Relaxed surfaces of Cu3S2 (Ia-3)

Miller indices refer to the conventional cell with roughly a = 10.8 Å. A slab's termination, or an adsorbate's site, needn't be the most stable one. Unless it was free, the lattice is the bulk crystal's, which may come from another functional.

A (111) slab (72 Cu and 48 S atoms), relaxed in RPBE with the first 40 atoms held:
120
Lattice="15.5759 0 0 7.788 13.4891 0 0 0 22.2556" pbc="T T F"
Cu 13.534 5.527 10.249
Cu 19.598 8.957 10.249
Cu 13.596 12.494 10.249
Cu 4.036 2.183 10.327
Cu 15.433 2.221 10.273
Cu 11.668 2.404 10.327
Cu 7.66 8.902 10.327
Cu 21.512 12.255 10.273
Cu 9.783 12.502 10.273
Cu 7.802 2.295 10.482
Cu 5.874 5.585 10.482
Cu 9.687 5.61 10.482
S 0 0 11.128
S 7.788 0 11.128
S 11.685 0.002 11.125
S 1.947 3.368 11.125
S 5.838 3.374 11.125
S 9.735 3.368 11.125
S 13.632 3.37 11.131
S 3.894 6.745 11.128
S 7.791 6.746 11.125
S 11.682 6.745 11.128
S 15.573 6.743 11.131
S 9.732 10.119 11.125
S 13.629 10.121 11.131
S 17.526 10.115 11.131
S 21.417 10.121 11.131
S 11.679 13.487 11.131
Cu 13.677 7.88 11.773
Cu 17.49 7.905 11.773
Cu 15.562 11.194 11.773
Cu 15.704 4.587 11.928
Cu 11.696 11.085 11.928
Cu 19.327 11.307 11.928
Cu 9.768 0.995 12.006
Cu 13.581 0.987 11.983
Cu 1.852 1.234 11.983
Cu 3.766 4.532 12.006
Cu 9.83 7.962 12.006
Cu 7.93 11.268 11.983
S 17.512 5.651 7.631
S 11.714 8.987 7.631
S 17.502 12.34 7.631
S 15.576 8.993 7.73
Cu 15.667 4.328 7.827
S 13.763 5.529 7.811
Cu 13.622 7.752 7.76
Cu 17.627 7.921 7.76
S 19.482 9.154 7.811
Cu 11.491 11.247 7.827
Cu 15.479 11.305 7.76
Cu 19.571 11.404 7.827
S 13.483 12.295 7.811
Cu 13.546 1.059 7.872
Cu 1.932 1.228 7.872
S 15.492 2.144 7.932
S 7.726 2.249 7.937
S 3.908 2.262 7.902
S 11.663 2.254 7.902
S 9.765 5.566 7.937
S 5.873 5.674 7.937
S 7.793 8.973 7.902
Cu 7.885 11.202 7.872
S 21.549 12.344 7.932
S 9.687 12.49 7.932
Cu 5.784 0.995 8.188
Cu 11.822 4.511 8.188
Cu 5.758 7.983 8.188
Cu 9.605 3.346 8.569
Cu 5.883 3.498 8.569
Cu 7.876 6.645 8.569
Cu 8.328 0.234 8.808
Cu 3.827 6.16 8.808
Cu 15.709 6.692 8.844
Cu 11.209 7.095 8.808
Cu 13.517 10.028 8.844
Cu 17.502 10.259 8.844
Cu 11.104 0.219 8.88
Cu 2.426 3.763 8.88
Cu 9.834 9.507 8.88
Cu 5.862 3.23 13.412
Cu 9.847 3.462 13.412
Cu 13.53 3.983 13.376
Cu 12.155 6.394 13.447
Cu 7.654 6.797 13.412
Cu 19.537 7.33 13.447
Cu 20.938 9.726 13.376
Cu 12.26 13.27 13.376
Cu 15.036 13.255 13.447
Cu 15.488 6.844 13.687
Cu 17.481 9.991 13.687
Cu 13.759 10.143 13.687
Cu 17.606 5.506 14.067
Cu 11.542 8.978 14.067
Cu 17.58 12.494 14.067
S 13.677 0.999 14.324
S 1.815 1.145 14.324
S 17.491 7.815 14.319
S 13.598 7.923 14.319
S 15.638 11.24 14.319
S 7.872 11.345 14.324
S 9.881 1.195 14.445
Cu 3.793 2.085 14.429
Cu 11.873 2.242 14.429
Cu 15.478 2.287 14.383
S 3.882 4.335 14.445
S 15.571 4.516 14.353
S 9.601 7.96 14.445
Cu 7.697 9.161 14.429
S 11.701 11.236 14.353
S 19.456 11.227 14.353
Cu 21.432 12.261 14.383
Cu 9.818 12.43 14.383
Cu 7.885 2.184 14.496
S 7.788 4.496 14.525
Cu 5.737 5.568 14.496
Cu 9.742 5.737 14.496
S 5.862 1.149 14.625
S 11.65 4.502 14.625
S 5.852 7.838 14.625

A (111) slab (72 Cu and 48 S atoms), relaxed in RPBE with the first 68 atoms held:
120
Lattice="15.5759 0 0 7.788 13.4891 0 0 0 22.2556" pbc="T T F"
S 17.512 5.651 6.381
S 11.714 8.987 6.381
S 17.502 12.34 6.381
Cu 13.622 7.752 6.51
Cu 17.627 7.921 6.51
S 15.576 8.993 6.48
Cu 15.479 11.305 6.51
Cu 13.546 1.059 6.622
Cu 1.932 1.228 6.622
Cu 15.667 4.328 6.577
S 13.763 5.529 6.561
S 19.482 9.154 6.561
Cu 7.885 11.202 6.622
Cu 11.491 11.247 6.577
Cu 19.571 11.404 6.577
S 13.483 12.295 6.561
S 15.492 2.144 6.682
S 7.726 2.249 6.687
S 3.908 2.262 6.652
S 11.663 2.254 6.652
S 9.765 5.566 6.687
S 5.873 5.674 6.687
S 7.793 8.973 6.652
S 21.549 12.344 6.682
S 9.687 12.49 6.682
Cu 5.784 0.995 6.938
Cu 11.822 4.511 6.938
Cu 5.758 7.983 6.938
Cu 9.605 3.346 7.319
Cu 5.883 3.498 7.319
Cu 7.876 6.645 7.319
Cu 8.328 0.234 7.558
Cu 11.104 0.219 7.63
Cu 2.426 3.763 7.63
Cu 3.827 6.16 7.558
Cu 15.709 6.692 7.594
Cu 11.209 7.095 7.558
Cu 9.834 9.507 7.63
Cu 13.517 10.028 7.594
Cu 17.502 10.259 7.594
Cu 15.433 2.221 9.023
Cu 13.534 5.527 8.999
Cu 19.598 8.957 8.999
Cu 21.512 12.255 9.023
Cu 9.783 12.502 9.023
Cu 13.596 12.494 8.999
Cu 4.036 2.183 9.077
Cu 11.668 2.404 9.077
Cu 7.66 8.902 9.077
Cu 7.802 2.295 9.232
Cu 5.874 5.585 9.232
Cu 9.687 5.61 9.232
S 0 0 9.878
S 7.788 0 9.878
S 11.685 0.002 9.875
S 1.947 3.368 9.875
S 5.838 3.374 9.875
S 9.735 3.368 9.875
S 13.632 3.37 9.881
S 3.894 6.745 9.878
S 7.791 6.746 9.875
S 11.682 6.745 9.878
S 15.573 6.743 9.881
S 9.732 10.119 9.875
S 13.629 10.121 9.881
S 17.526 10.115 9.881
S 21.417 10.121 9.881
S 11.679 13.487 9.881
Cu 13.563 1.055 10.828
Cu 1.92 1.215 10.828
Cu 7.88 11.218 10.828
Cu 16.066 4.82 11.028
Cu 11.717 10.654 11.028
Cu 18.944 11.503 11.028
Cu 9.7 0.684 11.053
Cu 3.53 4.747 11.053
Cu 10.134 8.058 11.053
Cu 14.17 8.164 11.061
Cu 16.997 8.19 11.061
Cu 15.561 10.625 11.061
Cu 5.844 3.215 12.141
Cu 9.869 3.453 12.141
Cu 13.628 4.041 12.071
Cu 12.206 6.482 12.099
Cu 7.651 6.82 12.141
Cu 19.435 7.33 12.099
Cu 20.838 9.782 12.071
Cu 12.261 13.155 12.071
Cu 15.087 13.166 12.099
Cu 15.529 6.818 12.97
Cu 17.483 10.039 12.97
Cu 13.716 10.121 12.97
S 13.672 1 13.14
S 1.818 1.149 13.14
Cu 17.644 5.498 13.14
Cu 11.516 8.949 13.14
S 7.874 11.34 13.14
Cu 17.568 12.531 13.14
Cu 3.823 2.032 13.203
Cu 7.879 2.187 13.23
Cu 11.905 2.295 13.203
Cu 15.479 2.275 13.198
S 7.788 4.496 13.234
Cu 5.742 5.572 13.23
Cu 9.743 5.73 13.23
Cu 7.636 9.162 13.203
Cu 21.442 12.268 13.198
Cu 9.806 12.436 13.198
S 5.888 1.093 13.28
S 9.904 1.257 13.336
S 3.925 4.283 13.336
S 15.569 4.505 13.289
S 11.685 4.553 13.28
S 5.791 7.843 13.28
S 17.568 7.825 13.347
S 9.535 7.949 13.336
S 13.569 7.851 13.347
S 11.693 11.243 13.289
S 19.466 11.23 13.289
S 15.591 11.301 13.347

A (111) slab with H added as an adsorbate (72 Cu, 1 H and 48 S atoms), relaxed in RPBE with the first 68 atoms held:
121
Lattice="15.5759 0 0 7.788 13.4891 0 0 0 22.2556" pbc="T T F"
S 17.512 5.651 6.381
S 11.714 8.987 6.381
S 17.502 12.34 6.381
Cu 13.622 7.752 6.51
Cu 17.627 7.921 6.51
S 15.576 8.993 6.48
Cu 15.479 11.305 6.51
Cu 13.546 1.059 6.622
Cu 1.932 1.228 6.622
Cu 15.667 4.328 6.577
S 13.763 5.529 6.561
S 19.482 9.154 6.561
Cu 7.885 11.202 6.622
Cu 11.491 11.247 6.577
Cu 19.571 11.404 6.577
S 13.483 12.295 6.561
S 15.492 2.144 6.682
S 7.726 2.249 6.687
S 3.908 2.262 6.652
S 11.663 2.254 6.652
S 9.765 5.566 6.687
S 5.873 5.674 6.687
S 7.793 8.973 6.652
S 21.549 12.344 6.682
S 9.687 12.49 6.682
Cu 5.784 0.995 6.938
Cu 11.822 4.511 6.938
Cu 5.758 7.983 6.938
Cu 9.605 3.346 7.319
Cu 5.883 3.498 7.319
Cu 7.876 6.645 7.319
Cu 8.328 0.234 7.558
Cu 11.104 0.219 7.63
Cu 2.426 3.763 7.63
Cu 3.827 6.16 7.558
Cu 15.709 6.692 7.594
Cu 11.209 7.095 7.558
Cu 9.834 9.507 7.63
Cu 13.517 10.028 7.594
Cu 17.502 10.259 7.594
Cu 15.433 2.221 9.023
Cu 13.534 5.527 8.999
Cu 19.598 8.957 8.999
Cu 21.512 12.255 9.023
Cu 9.783 12.502 9.023
Cu 13.596 12.494 8.999
Cu 4.036 2.183 9.077
Cu 11.668 2.404 9.077
Cu 7.66 8.902 9.077
Cu 7.802 2.295 9.232
Cu 5.874 5.585 9.232
Cu 9.687 5.61 9.232
S 0 0 9.878
S 7.788 0 9.878
S 11.685 0.002 9.875
S 1.947 3.368 9.875
S 5.838 3.374 9.875
S 9.735 3.368 9.875
S 13.632 3.37 9.881
S 3.894 6.745 9.878
S 7.791 6.746 9.875
S 11.682 6.745 9.878
S 15.573 6.743 9.881
S 9.732 10.119 9.875
S 13.629 10.121 9.881
S 17.526 10.115 9.881
S 21.417 10.121 9.881
S 11.679 13.487 9.881
Cu 13.576 1.039 10.818
Cu 1.915 1.221 10.836
Cu 7.884 11.212 10.846
Cu 3.519 4.743 11.045
Cu 17.038 8.172 11.047
Cu 11.727 10.664 11.032
Cu 18.94 11.494 11.039
Cu 9.707 0.629 11.072
Cu 16.164 4.879 11.073
Cu 10.201 8.112 11.083
Cu 14.256 8.217 11.099
Cu 15.557 10.651 11.056
Cu 8.5 4.16 11.531
Cu 13.812 4.016 12.032
Cu 12.322 6.626 12.042
Cu 5.799 3.131 12.108
Cu 7.765 6.911 12.113
Cu 19.507 7.328 12.097
Cu 20.918 9.775 12.086
Cu 12.272 13.184 12.069
Cu 15.125 13.215 12.113
Cu 15.586 6.82 12.978
Cu 17.524 10.067 12.993
S 13.65 1.055 13.127
S 1.818 1.151 13.149
Cu 13.757 10.142 13.079
Cu 11.855 2.345 13.218
Cu 15.487 2.288 13.21
Cu 17.718 5.521 13.176
Cu 11.574 8.961 13.167
S 7.894 11.352 13.158
Cu 21.48 12.322 13.206
Cu 9.836 12.442 13.225
S 5.895 1.087 13.306
S 9.926 1.25 13.297
Cu 3.815 2.044 13.266
Cu 7.907 2.186 13.258
S 4.006 4.306 13.315
S 11.855 4.639 13.302
Cu 5.895 5.533 13.291
Cu 9.774 5.668 13.347
S 5.869 7.821 13.266
S 17.632 7.849 13.327
Cu 7.711 9.171 13.276
S 19.527 11.231 13.276
S 11.725 11.256 13.285
S 15.635 11.328 13.33
Cu 17.639 12.539 13.263
S 15.647 4.519 13.359
S 9.609 7.92 13.363
S 13.652 7.885 13.418
S 7.87 4.464 13.638
H 12.421 4.948 14.497

A (111) slab with H added as an adsorbate (72 Cu, 1 H and 48 S atoms), relaxed in RPBE with the first 68 atoms held:
121
Lattice="15.5759 0 0 7.788 13.4891 0 0 0 22.2556" pbc="T T F"
S 17.512 5.651 6.381
S 11.714 8.987 6.381
S 17.502 12.34 6.381
Cu 13.622 7.752 6.51
Cu 17.627 7.921 6.51
S 15.576 8.993 6.48
Cu 15.479 11.305 6.51
Cu 13.546 1.059 6.622
Cu 1.932 1.228 6.622
Cu 15.667 4.328 6.577
S 13.763 5.529 6.561
S 19.482 9.154 6.561
Cu 7.885 11.202 6.622
Cu 11.491 11.247 6.577
Cu 19.571 11.404 6.577
S 13.483 12.295 6.561
S 15.492 2.144 6.682
S 7.726 2.249 6.687
S 3.908 2.262 6.652
S 11.663 2.254 6.652
S 9.765 5.566 6.687
S 5.873 5.674 6.687
S 7.793 8.973 6.652
S 21.549 12.344 6.682
S 9.687 12.49 6.682
Cu 5.784 0.995 6.938
Cu 11.822 4.511 6.938
Cu 5.758 7.983 6.938
Cu 9.605 3.346 7.319
Cu 5.883 3.498 7.319
Cu 7.876 6.645 7.319
Cu 8.328 0.234 7.558
Cu 11.104 0.219 7.63
Cu 2.426 3.763 7.63
Cu 3.827 6.16 7.558
Cu 15.709 6.692 7.594
Cu 11.209 7.095 7.558
Cu 9.834 9.507 7.63
Cu 13.517 10.028 7.594
Cu 17.502 10.259 7.594
Cu 15.433 2.221 9.023
Cu 13.534 5.527 8.999
Cu 19.598 8.957 8.999
Cu 21.512 12.255 9.023
Cu 9.783 12.502 9.023
Cu 13.596 12.494 8.999
Cu 4.036 2.183 9.077
Cu 11.668 2.404 9.077
Cu 7.66 8.902 9.077
Cu 7.802 2.295 9.232
Cu 5.874 5.585 9.232
Cu 9.687 5.61 9.232
S 0 0 9.878
S 7.788 0 9.878
S 11.685 0.002 9.875
S 1.947 3.368 9.875
S 5.838 3.374 9.875
S 9.735 3.368 9.875
S 13.632 3.37 9.881
S 3.894 6.745 9.878
S 7.791 6.746 9.875
S 11.682 6.745 9.878
S 15.573 6.743 9.881
S 9.732 10.119 9.875
S 13.629 10.121 9.881
S 17.526 10.115 9.881
S 21.417 10.121 9.881
S 11.679 13.487 9.881
Cu 13.659 7.9 9.938
Cu 13.568 1.023 10.829
Cu 1.934 1.209 10.833
Cu 7.87 11.208 10.825
Cu 9.69 0.731 11.045
Cu 3.565 4.718 11.018
Cu 15.966 4.749 10.972
Cu 17.026 8.148 11.023
Cu 18.948 11.523 11.02
Cu 10.232 8.159 11.139
Cu 11.712 10.621 11.068
Cu 15.56 10.649 11.062
Cu 5.838 3.244 12.144
Cu 9.877 3.458 12.138
Cu 13.582 4.053 12.063
Cu 12.228 6.511 12.09
Cu 7.673 6.827 12.145
Cu 19.465 7.326 12.106
Cu 20.862 9.813 12.09
Cu 12.249 13.247 12.078
Cu 15.1 13.205 12.132
Cu 13.619 11.107 12.694
Cu 17.558 10.018 12.8
Cu 17.605 5.501 13.048
Cu 15.51 6.892 13.049
S 13.676 1.01 13.14
S 1.799 1.213 13.148
S 7.854 11.353 13.133
Cu 9.75 12.511 13.126
Cu 17.545 12.545 13.107
Cu 3.819 2.058 13.217
Cu 7.886 2.201 13.216
Cu 11.906 2.293 13.218
Cu 15.453 2.315 13.211
S 7.791 4.52 13.213
Cu 5.738 5.596 13.225
Cu 9.759 5.744 13.226
Cu 7.698 9.165 13.2
Cu 21.427 12.282 13.161
S 5.887 1.147 13.32
S 9.908 1.269 13.338
S 3.91 4.318 13.321
S 11.673 4.541 13.289
S 15.535 4.537 13.257
S 17.562 7.824 13.317
S 5.824 7.864 13.269
Cu 11.663 8.978 13.273
S 11.529 11.217 13.342
S 19.461 11.254 13.294
S 9.598 7.96 13.359
S 15.683 11.25 13.392
S 13.472 7.649 13.681
H 13.151 6.818 14.706

A (111) slab with H added as an adsorbate (72 Cu, 1 H and 48 S atoms), relaxed in RPBE with the first 68 atoms held:
121
Lattice="15.5759 0 0 7.788 13.4891 0 0 0 22.2556" pbc="T T F"
S 17.512 5.651 6.381
S 11.714 8.987 6.381
S 17.502 12.34 6.381
Cu 13.622 7.752 6.51
Cu 17.627 7.921 6.51
S 15.576 8.993 6.48
Cu 15.479 11.305 6.51
Cu 13.546 1.059 6.622
Cu 1.932 1.228 6.622
Cu 15.667 4.328 6.577
S 13.763 5.529 6.561
S 19.482 9.154 6.561
Cu 7.885 11.202 6.622
Cu 11.491 11.247 6.577
Cu 19.571 11.404 6.577
S 13.483 12.295 6.561
S 15.492 2.144 6.682
S 7.726 2.249 6.687
S 3.908 2.262 6.652
S 11.663 2.254 6.652
S 9.765 5.566 6.687
S 5.873 5.674 6.687
S 7.793 8.973 6.652
S 21.549 12.344 6.682
S 9.687 12.49 6.682
Cu 5.784 0.995 6.938
Cu 11.822 4.511 6.938
Cu 5.758 7.983 6.938
Cu 9.605 3.346 7.319
Cu 5.883 3.498 7.319
Cu 7.876 6.645 7.319
Cu 8.328 0.234 7.558
Cu 11.104 0.219 7.63
Cu 2.426 3.763 7.63
Cu 3.827 6.16 7.558
Cu 15.709 6.692 7.594
Cu 11.209 7.095 7.558
Cu 9.834 9.507 7.63
Cu 13.517 10.028 7.594
Cu 17.502 10.259 7.594
Cu 15.433 2.221 9.023
Cu 13.534 5.527 8.999
Cu 19.598 8.957 8.999
Cu 21.512 12.255 9.023
Cu 9.783 12.502 9.023
Cu 13.596 12.494 8.999
Cu 4.036 2.183 9.077
Cu 11.668 2.404 9.077
Cu 7.66 8.902 9.077
Cu 7.802 2.295 9.232
Cu 5.874 5.585 9.232
Cu 9.687 5.61 9.232
S 0 0 9.878
S 7.788 0 9.878
S 11.685 0.002 9.875
S 1.947 3.368 9.875
S 5.838 3.374 9.875
S 9.735 3.368 9.875
S 13.632 3.37 9.881
S 3.894 6.745 9.878
S 7.791 6.746 9.875
S 11.682 6.745 9.878
S 15.573 6.743 9.881
S 9.732 10.119 9.875
S 13.629 10.121 9.881
S 17.526 10.115 9.881
S 21.417 10.121 9.881
S 11.679 13.487 9.881
Cu 1.82 1.234 10.823
Cu 13.546 1.058 10.859
Cu 7.896 11.229 10.853
Cu 16.049 4.834 11.035
Cu 14.135 8.13 11.048
Cu 9.766 0.634 11.077
Cu 6.142 1.441 11.132
Cu 3.463 4.752 11.058
Cu 10.207 8.099 11.106
Cu 16.963 8.187 11.086
Cu 15.558 10.505 11.096
Cu 11.727 10.572 11.076
Cu 18.913 11.509 11.069
Cu 12.245 13.068 12.047
Cu 5.941 3.989 12.138
Cu 13.609 3.998 12.083
Cu 7.371 6.296 12.068
Cu 12.181 6.447 12.098
Cu 19.26 7.288 12.052
Cu 20.886 9.984 12.081
Cu 15.179 12.953 12.133
Cu 9.764 3.462 12.175
S 5.818 7.837 12.904
Cu 7.732 9.163 12.998
Cu 17.623 9.99 12.956
S 1.969 1.163 13.117
Cu 4.023 2.088 13.105
Cu 9.742 5.79 13.123
Cu 15.569 6.784 13.101
Cu 13.737 10.083 13.051
S 13.693 1.066 13.172
Cu 7.724 2.189 13.151
Cu 15.594 2.221 13.204
Cu 11.827 2.251 13.152
Cu 17.666 5.442 13.181
S 7.892 11.364 13.161
Cu 21.476 12.331 13.176
Cu 9.839 12.432 13.179
Cu 17.574 12.508 13.19
S 9.813 1.244 13.332
S 3.991 4.306 13.283
S 7.858 4.464 13.337
S 11.671 4.522 13.254
S 15.564 4.467 13.275
S 13.588 7.794 13.328
Cu 11.564 8.932 13.268
S 11.716 11.211 13.337
S 5.911 0.835 13.406
S 17.564 7.802 13.446
S 9.585 7.979 13.363
S 15.674 11.146 13.403
S 19.502 11.285 13.38
H 5.645 7.705 14.245

A (111) slab (72 Cu and 48 S atoms), relaxed in RPBE with the first 68 atoms held:
120
Lattice="15.5759 0 0 7.788 13.4891 0 0 0 22.2556" pbc="T T F"
S 17.512 5.651 6.381
S 11.714 8.987 6.381
S 17.502 12.34 6.381
Cu 13.622 7.752 6.51
Cu 17.627 7.921 6.51
S 15.576 8.993 6.48
Cu 15.479 11.305 6.51
Cu 13.546 1.059 6.622
Cu 1.932 1.228 6.622
Cu 15.667 4.328 6.577
S 13.763 5.529 6.561
S 19.482 9.154 6.561
Cu 7.885 11.202 6.622
Cu 11.491 11.247 6.577
Cu 19.571 11.404 6.577
S 13.483 12.295 6.561
S 15.492 2.144 6.682
S 7.726 2.249 6.687
S 3.908 2.262 6.652
S 11.663 2.254 6.652
S 9.765 5.566 6.687
S 5.873 5.674 6.687
S 7.793 8.973 6.652
S 21.549 12.344 6.682
S 9.687 12.49 6.682
Cu 5.784 0.995 6.938
Cu 11.822 4.511 6.938
Cu 5.758 7.983 6.938
Cu 9.605 3.346 7.319
Cu 5.883 3.498 7.319
Cu 7.876 6.645 7.319
Cu 8.328 0.234 7.558
Cu 11.104 0.219 7.63
Cu 2.426 3.763 7.63
Cu 3.827 6.16 7.558
Cu 15.709 6.692 7.594
Cu 11.209 7.095 7.558
Cu 9.834 9.507 7.63
Cu 13.517 10.028 7.594
Cu 17.502 10.259 7.594
Cu 15.433 2.221 9.023
Cu 13.534 5.527 8.999
Cu 19.598 8.957 8.999
Cu 21.512 12.255 9.023
Cu 9.783 12.502 9.023
Cu 13.596 12.494 8.999
Cu 4.036 2.183 9.077
Cu 11.668 2.404 9.077
Cu 7.66 8.902 9.077
Cu 7.802 2.295 9.232
Cu 5.874 5.585 9.232
Cu 9.687 5.61 9.232
S 0 0 9.878
S 7.788 0 9.878
S 11.685 0.002 9.875
S 1.947 3.368 9.875
S 5.838 3.374 9.875
S 9.735 3.368 9.875
S 13.632 3.37 9.881
S 3.894 6.745 9.878
S 7.791 6.746 9.875
S 11.682 6.745 9.878
S 15.573 6.743 9.881
S 9.732 10.119 9.875
S 13.629 10.121 9.881
S 17.526 10.115 9.881
S 21.417 10.121 9.881
S 11.679 13.487 9.881
Cu 13.584 1.028 10.797
Cu 1.939 1.214 10.839
Cu 7.873 11.203 10.843
Cu 9.701 0.699 11.04
Cu 3.537 4.741 11.045
Cu 16.061 4.821 11.006
Cu 11.729 10.664 11.042
Cu 15.56 10.654 11.049
Cu 18.913 11.516 11.046
Cu 10.254 8.141 11.075
Cu 14.192 8.172 11.062
Cu 17.013 8.185 11.058
Cu 8.589 4.258 11.525
Cu 5.694 3.127 12.096
Cu 13.543 4.081 12.066
Cu 12.165 6.454 12.132
Cu 7.748 6.801 12.147
Cu 19.48 7.318 12.098
Cu 20.88 9.786 12.086
Cu 12.268 13.188 12.076
Cu 15.114 13.227 12.121
Cu 17.509 10.08 12.99
Cu 13.724 10.164 12.991
S 13.569 1.079 13.099
S 1.754 1.166 13.147
Cu 17.669 5.506 13.129
Cu 15.571 6.845 13.055
Cu 7.879 2.262 13.193
Cu 15.419 2.293 13.222
Cu 11.8 2.457 13.188
S 15.583 4.525 13.237
S 5.843 7.82 13.246
Cu 11.549 8.976 13.21
Cu 7.685 9.156 13.205
S 7.863 11.351 13.152
Cu 21.454 12.346 13.193
Cu 9.805 12.458 13.197
Cu 17.606 12.577 13.233
S 5.886 1.117 13.304
S 9.896 1.298 13.263
Cu 3.768 2.01 13.298
S 3.958 4.291 13.334
Cu 5.84 5.522 13.304
S 9.585 7.921 13.317
S 13.599 7.881 13.315
S 17.61 7.852 13.33
S 19.499 11.248 13.279
S 11.688 11.262 13.299
S 15.615 11.326 13.326
Cu 9.888 5.658 13.359
S 7.882 4.546 13.606
S 11.89 4.665 13.565
